Relaxed structures: R-3m Sb2Te3(0001) on R-3m Sr3V2O8(0001)

7 cells of Sb2Te3(0001) on 4 of Sr3V2O8(0001), with [1-540] along [1-210]; the film is strained by −1.5% and −1.5% in the plane and +1.6% along its normal. The learned potential PET-MAD placed the film on the substrate, for up to three pairs of terminations. DFT then relaxed up to 6 Å on each side of the interface, with the rest of the substrate held and the rest of the film rigid, and the same atoms of each slab alone.

The interface (96 O, 42 Sb, 36 Sr, 63 Te and 24 V atoms), relaxed in r2SCAN+rVV10:
261
Lattice="11.1574 0 0 -5.5787 9.6626 0 0 0 64" pbc="T T F"
Sr 5.482 0.011 7.028
Sr 11.061 0.011 7.028
Sr 2.693 4.842 7.028
Sr 8.271 4.842 7.028
O 2.416 0.122 7.269
O 7.995 0.122 7.269
O -0.373 4.954 7.269
O 5.205 4.954 7.269
O 4.235 2.178 7.457
O 9.813 2.178 7.457
O 1.446 7.01 7.457
O 7.024 7.01 7.457
O 1.511 2.726 7.657
O 7.09 2.726 7.657
O -1.278 7.558 7.657
O 4.301 7.558 7.657
V 2.739 1.606 8.04
V 8.318 1.606 8.04
V -0.05 6.438 8.04
V 5.528 6.438 8.04
O -2.598 4.674 9.307
O 2.981 4.674 9.307
O -5.387 9.505 9.307
O 0.191 9.505 9.307
Sr -0.165 3.414 9.445
Sr 5.414 3.414 9.445
Sr -2.954 8.245 9.445
Sr 2.624 8.245 9.445
O 2.885 1.289 9.713
O 8.463 1.289 9.713
O 0.095 6.12 9.713
O 5.674 6.12 9.713
V 5.573 0.002 10.986
V 11.152 0.002 10.986
V 2.783 4.833 10.986
V 8.362 4.833 10.986
O -0.07 1.635 11.481
O 5.508 1.635 11.481
O 1.397 3.992 11.518
O 6.976 3.992 11.518
O -2.86 6.466 11.481
O 2.719 6.466 11.481
O -1.392 8.823 11.518
O 4.187 8.823 11.518
O -1.423 4.078 11.653
O 4.156 4.078 11.653
O -4.212 8.909 11.653
O 1.367 8.909 11.653
Sr 2.789 1.61 12.125
Sr 8.368 1.61 12.125
Sr 0 6.442 12.125
Sr 5.579 6.442 12.125
Sr 0 3.221 13.545
Sr 5.579 3.221 13.545
Sr -2.789 8.052 13.545
Sr 2.789 8.052 13.545
O 1.395 0.806 14.143
O 4.183 0.806 14.143
O 6.974 0.806 14.143
O 9.762 0.806 14.143
O 2.789 3.22 14.143
O 8.368 3.22 14.143
O -1.394 5.637 14.143
O 1.394 5.637 14.143
O 4.185 5.637 14.143
O 6.973 5.637 14.143
O 0 8.051 14.143
O 5.579 8.051 14.143
V 0 0 14.728
V 5.579 0 14.728
V -2.789 4.831 14.728
V 2.789 4.831 14.728
O 0 3.221 15.955
O 5.579 3.221 15.955
O -2.789 8.052 15.955
O 2.789 8.052 15.955
Sr 2.789 1.61 16.191
Sr 8.368 1.61 16.191
Sr 0 6.442 16.191
Sr 5.579 6.442 16.191
O 0 0 16.427
O 5.579 0 16.427
O -2.789 4.831 16.427
O 2.789 4.831 16.427
V 0 3.221 17.654
V 5.579 3.221 17.654
V -2.789 8.052 17.654
V 2.789 8.052 17.654
O 2.789 0.001 18.239
O 8.368 0.001 18.239
O -1.396 2.415 18.239
O 1.395 2.415 18.239
O 4.183 2.415 18.239
O 6.974 2.415 18.239
O 0 4.832 18.239
O 5.579 4.832 18.239
O -4.185 7.247 18.239
O -1.394 7.247 18.239
O 1.394 7.247 18.239
O 4.185 7.247 18.239
Sr 0 0 18.837
Sr 5.579 0 18.837
Sr -2.789 4.831 18.837
Sr 2.789 4.831 18.837
Sr 2.789 1.61 20.257
Sr 8.368 1.61 20.257
Sr 0 6.442 20.257
Sr 5.579 6.442 20.257
O 6.941 3.91 20.708
O -1.44 8.752 20.695
O 0.085 1.702 20.763
O 2.876 6.532 20.765
O 5.449 1.546 20.886
O 4.144 3.981 20.947
O -1.394 4.09 20.859
O 1.388 4.157 20.887
O -2.928 6.376 20.864
O -4.238 8.811 20.946
O 1.384 8.91 20.87
O 4.163 8.995 20.894
V 5.574 3.166 21.404
V 0.015 3.286 21.399
V -2.803 7.996 21.384
V 2.798 8.113 21.41
O 0.244 6.545 22.637
O 2.64 1.322 22.735
O 8.618 1.723 22.656
O 5.415 6.161 22.726
Sr 8.144 4.638 22.892
Sr -0.256 9.488 22.9
Sr 0.067 0.32 22.962
Sr 2.881 5.129 22.957
O -2.46 7.999 23.043
O -0.012 3.154 23.09
O 5.905 3.193 23.067
O 2.779 7.97 23.101
V 8.343 1.533 24.321
V -0.01 6.366 24.3
V 2.778 1.694 24.409
V 5.568 6.546 24.391
O 3.378 3.282 24.644
O 6.143 8.136 24.621
O 6.849 0.793 24.71
O -1.487 5.603 24.713
O 9.563 0.568 25
O 1.235 5.432 24.981
O -0.01 7.906 25.047
O 3.911 0.607 25.088
O 8.363 3.075 25.074
O 6.751 5.497 25.064
O 1.259 1.489 25.154
O 4.067 6.293 25.16
Sr -2.679 7.845 25.319
Sr 5.705 3.089 25.364
Sr -0.255 3.385 25.381
Sr 2.503 8.183 25.392
Te 6.533 0.599 28.326
Te 3.341 3.345 28.308
Te 7.361 4.733 28.295
Te 0.159 6.113 28.346
Te -0.645 1.895 28.438
Te 4.215 7.483 28.396
Te -3.053 8.925 28.497
Sb 8.107 2.45 30.027
Sb 4.953 5.129 30.026
Sb 4.17 1.104 30.091
Sb 0.919 3.811 30.097
Sb -2.205 6.583 30.11
Sb 1.786 7.933 30.102
Sb 5.711 9.284 30.224
Te 8.902 0.128 32.117
Te 1.769 1.519 32.116
Te 5.748 2.898 32.12
Te -1.421 4.256 32.095
Te 2.563 5.652 32.084
Te 6.545 7.004 32.118
Te -0.631 8.408 32.089
Sb 6.542 0.583 34.111
Sb -0.631 1.963 34.111
Sb 3.354 3.344 34.111
Sb 7.339 4.724 34.111
Sb 0.166 6.104 34.111
Sb 4.151 7.485 34.111
Sb -3.021 8.865 34.111
Te 4.151 1.043 35.84
Te 8.136 2.423 35.84
Te 0.963 3.804 35.84
Te 4.948 5.184 35.84
Te -2.224 6.564 35.84
Te 1.76 7.945 35.84
Te 5.745 9.325 35.84
Te 8.933 0.123 38.919
Te 1.76 1.503 38.919
Te 5.745 2.883 38.919
Te -1.427 4.264 38.919
Te 2.557 5.644 38.919
Te 6.542 7.024 38.919
Te -0.631 8.405 38.919
Sb 6.542 0.583 40.648
Sb -0.631 1.963 40.648
Sb 3.354 3.344 40.648
Sb 7.339 4.724 40.648
Sb 0.166 6.104 40.648
Sb 4.151 7.485 40.648
Sb -3.021 8.865 40.648
Te 4.151 1.043 42.654
Te 8.136 2.423 42.654
Te 0.963 3.804 42.654
Te 4.948 5.184 42.654
Te -2.224 6.564 42.654
Te 1.76 7.945 42.654
Te 5.745 9.325 42.654
Sb 8.933 0.123 44.66
Sb 1.76 1.503 44.66
Sb 5.745 2.883 44.66
Sb -1.427 4.264 44.66
Sb 2.557 5.644 44.66
Sb 6.542 7.024 44.66
Sb -0.631 8.405 44.66
Te 6.542 0.583 46.389
Te -0.631 1.963 46.389
Te 3.354 3.344 46.389
Te 7.339 4.724 46.389
Te 0.166 6.104 46.389
Te 4.151 7.485 46.389
Te -3.021 8.865 46.389
Te 4.151 1.043 49.468
Te 8.136 2.423 49.468
Te 0.963 3.804 49.468
Te 4.948 5.184 49.468
Te -2.224 6.564 49.468
Te 1.76 7.945 49.468
Te 5.745 9.325 49.468
Sb 8.933 0.123 51.197
Sb 1.76 1.503 51.197
Sb 5.745 2.883 51.197
Sb -1.427 4.264 51.197
Sb 2.557 5.644 51.197
Sb 6.542 7.024 51.197
Sb -0.631 8.405 51.197
Te 6.541 0.585 53.197
Te -0.632 1.965 53.197
Te 3.353 3.345 53.197
Te 7.338 4.726 53.197
Te 0.165 6.106 53.197
Te 4.15 7.487 53.197
Te -3.023 8.867 53.197
Sb 4.153 1.049 55.2
Sb 8.137 2.429 55.2
Sb 0.965 3.81 55.2
Sb 4.95 5.19 55.2
Sb -2.223 6.57 55.2
Sb 1.762 7.951 55.2
Sb 5.747 9.331 55.2
Te 8.934 0.128 56.92
Te 1.762 1.508 56.92
Te 5.747 2.888 56.92
Te -1.426 4.269 56.92
Te 2.559 5.649 56.92
Te 6.544 7.029 56.92
Te -0.629 8.41 56.92

The strained slab of R-3m Sb2Te3(0001) alone (42 Sb and 63 Te atoms), relaxed in r2SCAN+rVV10:
105
Lattice="11.1574 0 0 -5.5787 9.6626 0 0 0 43.2" pbc="T T F"
Te 6.546 0.58 7.336
Te -0.63 1.962 7.334
Te 3.351 3.34 7.335
Te 7.337 4.724 7.337
Te 0.165 6.102 7.337
Te 4.152 7.481 7.335
Te -3.021 8.865 7.333
Sb 4.154 1.042 9.054
Sb 8.138 2.424 9.054
Sb 0.964 3.802 9.055
Sb 4.948 5.181 9.054
Sb -2.225 6.566 9.054
Sb 1.764 7.943 9.056
Sb 5.747 9.325 9.052
Te 8.934 0.123 11.057
Te 1.755 1.503 11.057
Te 5.743 2.884 11.058
Te -1.431 4.265 11.057
Te 2.555 5.642 11.058
Te 6.538 7.024 11.056
Te -0.632 8.407 11.058
Sb 6.539 0.581 13.058
Sb -0.633 1.962 13.058
Sb 3.351 3.342 13.058
Sb 7.336 4.722 13.058
Sb 0.164 6.103 13.058
Sb 4.148 7.483 13.058
Sb -3.024 8.864 13.058
Te 4.148 1.041 14.787
Te 8.133 2.422 14.787
Te 0.961 3.802 14.787
Te 4.945 5.183 14.787
Te -2.227 6.563 14.787
Te 1.758 7.943 14.787
Te 5.742 9.324 14.787
Te 8.93 0.121 17.865
Te 1.758 1.502 17.865
Te 5.742 2.882 17.865
Te -1.43 4.262 17.865
Te 2.555 5.643 17.865
Te 6.539 7.023 17.865
Te -0.633 8.403 17.865
Sb 6.539 0.581 19.594
Sb -0.633 1.962 19.594
Sb 3.351 3.342 19.594
Sb 7.336 4.722 19.594
Sb 0.164 6.103 19.594
Sb 4.148 7.483 19.594
Sb -3.024 8.864 19.594
Te 4.148 1.041 21.6
Te 8.133 2.422 21.6
Te 0.961 3.802 21.6
Te 4.945 5.183 21.6
Te -2.227 6.563 21.6
Te 1.757 7.943 21.6
Te 5.742 9.324 21.6
Sb 8.93 0.121 23.607
Sb 1.758 1.502 23.607
Sb 5.742 2.882 23.607
Sb -1.43 4.262 23.607
Sb 2.555 5.643 23.607
Sb 6.539 7.023 23.607
Sb -0.633 8.403 23.607
Te 6.539 0.581 25.336
Te -0.633 1.962 25.336
Te 3.351 3.342 25.336
Te 7.336 4.722 25.336
Te 0.164 6.103 25.336
Te 4.148 7.483 25.336
Te -3.024 8.864 25.336
Te 4.148 1.041 28.414
Te 8.133 2.422 28.414
Te 0.961 3.802 28.414
Te 4.945 5.183 28.414
Te -2.227 6.563 28.414
Te 1.757 7.943 28.414
Te 5.742 9.324 28.414
Sb 8.93 0.121 30.143
Sb 1.758 1.502 30.143
Sb 5.742 2.882 30.143
Sb -1.43 4.262 30.143
Sb 2.555 5.643 30.143
Sb 6.539 7.023 30.143
Sb -0.633 8.403 30.143
Te 6.538 0.583 32.144
Te -0.634 1.964 32.144
Te 3.35 3.344 32.144
Te 7.335 4.724 32.144
Te 0.163 6.105 32.144
Te 4.147 7.485 32.144
Te -3.025 8.865 32.144
Sb 4.15 1.047 34.147
Sb 8.135 2.428 34.147
Sb 0.962 3.808 34.147
Sb 4.947 5.188 34.147
Sb -2.226 6.569 34.147
Sb 1.759 7.949 34.147
Sb 5.744 9.329 34.147
Te 8.932 0.126 35.867
Te 1.759 1.506 35.867
Te 5.744 2.887 35.867
Te -1.429 4.267 35.867
Te 2.556 5.647 35.867
Te 6.541 7.028 35.867
Te -0.632 8.408 35.867
